Relaxed crystal structures

MgAl2SiAs4 (I-42m), relaxed in r2SCAN:
{"group": "I-42m", "cell": {"a": 5.778, "c": 11.088}, "sites": [["Mg", "2a", 0, 0, 0], ["Si", "2b", 0, 0, 0.5], ["Al", "4d", 0, 0.5, 0.25], ["As", "8i", 0.2673, 0.2673, 0.1259]]}

MgAl3SiAs5 (C2221), relaxed in r2SCAN:
{"group": "C222_1", "cell": {"a": 27.887, "b": 5.754, "c": 5.748}, "sites": [["Al", "4a", 0.049, 0, 0], ["Al", "4a", 0.2497, 0, 0], ["Al", "4a", 0.4485, 0, 0], ["Mg", "4a", 0.6524, 0, 0], ["Si", "4a", 0.8509, 0, 0], ["As", "4b", 0, 0.2602, 0.25], ["As", "8c", 0.1003, 0.2363, 0.7405], ["As", "8c", 0.2006, 0.2308, 0.2707]]}

MgSi2B6 (R3m), relaxed in r2SCAN:
{"group": "R3m", "cell": {"a": 4.922, "c": 16.505}, "sites": [["Mg", "3a", 0, 0, 0.258], ["Si", "3a", 0, 0, 0.418], ["Si", "3a", 0, 0, 0.5586], ["B", "9b", 0.1169, 0.8831, 0.0325], ["B", "9b", 0.8829, 0.1171, 0.9438]]}

MgAl2SiAs4 (I-4), relaxed in r2SCAN:
{"group": "I-4", "cell": {"a": 5.687, "c": 11.448}, "sites": [["Mg", "2a", 0, 0, 0], ["Al", "2b", 0, 0, 0.5], ["Si", "2c", 0, 0.5, 0.25], ["Al", "2d", 0, 0.5, 0.75], ["As", "8g", 0.2497, 0.2674, 0.1302]]}

MgBeSi2As4 (I-4), relaxed in r2SCAN:
{"group": "I-4", "cell": {"a": 5.576, "c": 10.884}, "sites": [["Mg", "2a", 0, 0, 0], ["Si", "2b", 0, 0, 0.5], ["Be", "2c", 0, 0.5, 0.25], ["Si", "2d", 0, 0.5, 0.75], ["As", "8g", 0.2592, 0.2701, 0.1336]]}

MgAl2SiAs4 (Pmn21), relaxed in r2SCAN:
{"group": "Pmn2_1", "cell": {"a": 8.141, "b": 6.899, "c": 6.601}, "sites": [["Al", "4b", 0.2526, 0.3319, 0], ["Mg", "2a", 0, 0.8417, -0.0029], ["Si", "2a", 0, 0.1779, 0.4993], ["As", "4b", 0.2348, 0.3339, 0.3738], ["As", "2a", 0, 0.8507, 0.3927], ["As", "2a", 0, 0.1936, 0.8573]]}

MgAl2SiAs4 (Pmc21), relaxed in r2SCAN:
{"group": "Pmc2_1", "cell": {"a": 8.161, "b": 6.888, "c": 13.174}, "sites": [["Mg", "2a", 0, 0.6555, 0], ["Mg", "2b", 0.5, -0.0129, 0.25], ["Si", "2b", 0.5, 0.6466, -0.0006], ["Si", "2a", 0, -0.0064, 0.2518], ["Al", "4c", 0.2505, 0.1531, 0.0018], ["Al", "4c", 0.2481, 0.4929, 0.2504], ["As", "2a", 0, 0.6693, 0.1964], ["As", "2b", 0.5, 0.6323, 0.1788], ["As", "4c", 0.2328, 0.1563, 0.1897], ["As", "2b", 0.5, 0.0234, 0.4479], ["As", "2a", 0, 0.9945, 0.4309], ["As", "4c", 0.2661, 0.5123, 0.4364]]}

MgAl2SiAs4 (Cmcm), relaxed in r2SCAN:
{"group": "Cmcm", "cell": {"a": 9.701, "b": 9.69, "c": 8.226}, "sites": [["Mg", "4c", 0, 0.1758, 0.25], ["Si", "4c", 0, 0.8234, 0.25], ["Al", "8e", 0.3244, 0, 0], ["As", "8g", 0.188, 0.9816, 0.25], ["As", "8f", 0, 0.3155, 0.9813]]}
